Relaxed structures: P63/mmc MoS2(0001) on Pbam Bi2Al4O9(010)

10 cells of MoS2(0001) on 2 of Bi2Al4O9(010), with [1-100] along [001]; the film is strained by +3.2% and −3.0% in the plane and +0.5% along its normal. The learned potential PET-MAD placed the film on the substrate, for up to three pairs of terminations. DFT then relaxed up to 6 Å on each side of the interface, with the rest of the substrate held and the rest of the film rigid, and the same atoms of each slab alone.

The strained slab of P63/mmc MoS2(0001) alone (40 Mo and 80 S atoms), relaxed in r2SCAN+rVV10:
120
Lattice="5.6766 0 0 0 15.3909 0 0 0 35.84" pbc="T T F"
S 1.721 0.075 7.08
S 4.559 1.615 7.081
S 1.721 3.154 7.08
S 4.559 4.693 7.08
S 1.721 6.232 7.08
S 4.559 7.771 7.08
S 1.721 9.31 7.08
S 4.559 10.849 7.081
S 1.721 12.388 7.081
S 4.559 13.928 7.081
Mo 3.598 0.075 8.636
Mo 0.76 1.614 8.636
Mo 3.598 3.153 8.636
Mo 0.76 4.692 8.636
Mo 3.598 6.231 8.636
Mo 0.76 7.77 8.636
Mo 3.598 9.309 8.636
Mo 0.76 10.848 8.636
Mo 3.598 12.387 8.636
Mo 0.76 13.927 8.636
S 1.722 0.077 10.192
S 4.56 1.616 10.191
S 1.721 3.155 10.192
S 4.56 4.695 10.191
S 1.722 6.234 10.191
S 4.56 7.772 10.191
S 1.722 9.312 10.191
S 4.561 10.851 10.191
S 1.722 12.39 10.191
S 4.56 13.929 10.191
S 3.609 0.071 13.247
S 0.771 1.61 13.247
S 3.609 3.149 13.247
S 0.771 4.689 13.247
S 3.609 6.228 13.247
S 0.771 7.767 13.247
S 3.609 9.306 13.247
S 0.771 10.845 13.247
S 3.609 12.384 13.247
S 0.771 13.923 13.247
Mo 1.73 0.072 14.802
Mo 4.569 1.611 14.802
Mo 1.73 3.15 14.802
Mo 4.569 4.689 14.802
Mo 1.73 6.228 14.802
Mo 4.569 7.767 14.802
Mo 1.73 9.306 14.802
Mo 4.569 10.845 14.802
Mo 1.73 12.384 14.802
Mo 4.569 13.923 14.802
S 3.608 0.071 16.358
S 0.77 1.61 16.358
S 3.608 3.15 16.358
S 0.77 4.689 16.358
S 3.608 6.228 16.358
S 0.77 7.767 16.358
S 3.608 9.306 16.358
S 0.77 10.845 16.358
S 3.608 12.384 16.358
S 0.77 13.923 16.358
S 1.731 0.077 19.482
S 4.569 1.616 19.482
S 1.731 3.155 19.482
S 4.569 4.694 19.482
S 1.731 6.233 19.482
S 4.569 7.772 19.482
S 1.731 9.311 19.482
S 4.569 10.85 19.482
S 1.731 12.389 19.482
S 4.569 13.928 19.482
Mo 3.609 0.076 21.036
Mo 0.771 1.615 21.036
Mo 3.609 3.154 21.036
Mo 0.771 4.693 21.036
Mo 3.609 6.232 21.036
Mo 0.771 7.771 21.036
Mo 3.609 9.31 21.036
Mo 0.771 10.849 21.036
Mo 3.609 12.388 21.036
Mo 0.771 13.927 21.036
S 1.731 0.075 22.591
S 4.569 1.614 22.591
S 1.731 3.153 22.591
S 4.569 4.693 22.591
S 1.731 6.232 22.591
S 4.569 7.771 22.591
S 1.731 9.31 22.591
S 4.569 10.849 22.591
S 1.731 12.388 22.591
S 4.569 13.927 22.591
S 3.61 0.073 25.65
S 0.772 1.612 25.65
S 3.61 3.151 25.65
S 0.772 4.69 25.65
S 3.61 6.23 25.65
S 0.772 7.769 25.65
S 3.61 9.308 25.65
S 0.772 10.847 25.65
S 3.61 12.386 25.65
S 0.772 13.925 25.65
Mo 1.733 0.072 27.205
Mo 4.572 1.611 27.205
Mo 1.733 3.15 27.205
Mo 4.572 4.689 27.205
Mo 1.733 6.229 27.205
Mo 4.572 7.768 27.205
Mo 1.733 9.307 27.205
Mo 4.572 10.846 27.205
Mo 1.733 12.385 27.205
Mo 4.572 13.924 27.205
S 3.612 0.073 28.76
S 0.773 1.612 28.76
S 3.612 3.151 28.76
S 0.773 4.69 28.76
S 3.612 6.229 28.76
S 0.773 7.768 28.76
S 3.612 9.307 28.76
S 0.773 10.846 28.76
S 3.612 12.385 28.76
S 0.773 13.924 28.76
